Relaxed surfaces of TmBiO3 (C2/c)

Miller indices refer to the conventional cell with roughly a = 10.3 Å, b = 6.1 Å, c = 10.5 Å, beta = 108.5°. A slab's termination, or an adsorbate's site, needn't be the most stable one. Unless it was free, the lattice is the bulk crystal's, which may come from another functional.

A (111) slab (12 Bi, 36 O and 12 Tm atoms), relaxed in r2SCAN:
60
Lattice="5.9723 0 0 -0.2761 12.1257 0 0 0 28.3091" pbc="T T F"
O 1.27 2.199 7.768
O 3.976 3.88 7.817
Bi 1.902 4.147 7.937
Bi 4.919 1.518 8.147
O -0.086 12.065 9.1
O 3.444 0.373 9.457
Tm 1.612 1.421 9.827
O 0.447 5.62 9.778
O 5.451 2.545 9.895
Tm 4.467 4.534 9.858
O 2.376 3.581 9.989
Tm 1.381 7.61 10.022
Tm 4.42 10.786 9.96
O 3.319 6.439 10.067
O 5.594 8.85 10.143
O 2.857 9.183 10.484
Bi 4.232 7.819 11.454
Bi 1.225 4.839 11.679
O 1.137 1.497 11.993
O 5.063 4.615 12.023
O 1.237 7.065 12.043
O 4.627 11.337 11.954
Bi 4.969 1.384 12.241
Bi 1.621 10.53 12.483
O 3.05 9.15 13.369
O 0.292 9.518 13.837
O 2.465 11.81 13.946
O 3.668 2.637 14.093
O 5.671 0.602 14.216
Tm 1.683 1.62 14.155
Tm 4.6 4.634 14.156
Tm 1.545 7.682 14.155
Tm 4.463 10.731 14.153
O 0.626 3.555 14.363
O 2.798 5.847 14.473
O 0.04 6.214 14.94
Bi 1.469 4.835 15.827
Bi 4.37 1.855 16.068
O 2.23 1.742 16.317
O 1.853 8.3 16.266
O 3.999 10.75 16.286
O 4.436 4.028 16.355
Bi 1.865 10.526 16.63
Bi 4.83 7.546 16.855
O 0.233 6.182 17.825
O 3.469 6.515 18.166
O 5.743 8.926 18.242
Tm 4.642 4.579 18.349
Tm 1.709 7.755 18.287
O 0.714 11.784 18.32
O 3.888 0.694 18.414
Tm 1.754 1.818 18.482
O 2.643 9.745 18.531
Tm 4.596 10.83 18.451
O 5.894 2.866 18.852
O 3.176 3.3 19.209
Bi 4.419 1.721 20.162
Bi 1.188 11.217 20.373
O 2.097 1.04 20.541
O 5.086 11.485 20.492

A (10-1) slab (12 Bi, 36 O and 12 Tm atoms), relaxed in r2SCAN:
60
Lattice="6.1041 0 0 0 12.1384 0 0 0 27.949" pbc="T T F"
O 4.014 9.975 7.77
O 2.018 8.124 7.871
Bi 1.942 10.247 7.974
Bi 4.147 7.54 8.235
O 3.038 5.894 9.122
O 5.758 0.411 9.541
O 5.734 6.257 9.587
O 2.651 11.598 9.589
Tm 4.688 10.729 9.694
Tm 1.429 7.277 9.782
Tm 1.548 1.288 9.9
Tm 4.579 4.504 9.933
O 0.584 9.456 9.9
O 3.704 8.556 10.118
O 2.949 2.969 10.334
O 0.023 2.999 10.486
Bi 5.121 1.48 11.674
O 2.053 6.944 11.828
O 1.131 0.763 11.897
Bi 1.975 4.119 11.886
O 4.097 4.98 11.917
Bi 1.088 10.374 11.866
O 5.115 10.964 11.875
Bi 4.157 7.462 11.984
O 0.202 9.019 13.309
O 2.836 2.949 13.408
O 5.892 2.629 13.505
O 3.27 8.72 13.541
Tm 1.491 7.361 13.923
Tm 1.491 1.286 14.026
Tm 4.604 4.324 13.974
Tm 4.595 10.393 13.974
O 5.892 6.018 14.444
O 3.27 12.066 14.408
O 2.836 5.698 14.541
O 0.202 11.766 14.64
Bi 4.157 1.185 15.965
O 4.097 3.667 16.032
O 2.053 1.704 16.121
Bi 1.975 4.528 16.063
O 1.131 7.885 16.052
O 5.115 9.822 16.074
Bi 1.088 10.412 16.083
Bi 5.121 7.168 16.275
O 0.023 5.648 17.463
O 2.949 5.679 17.615
O 3.704 0.091 17.831
Tm 4.579 4.143 18.016
Tm 1.548 7.359 18.049
O 0.584 11.329 18.049
Tm 1.429 1.37 18.167
Tm 4.688 10.057 18.255
O 5.734 2.39 18.362
O 5.758 8.236 18.408
O 2.651 9.188 18.36
O 3.038 2.753 18.827
Bi 4.147 1.108 19.714
Bi 1.942 10.539 19.975
O 2.018 0.523 20.078
O 4.014 10.811 20.179
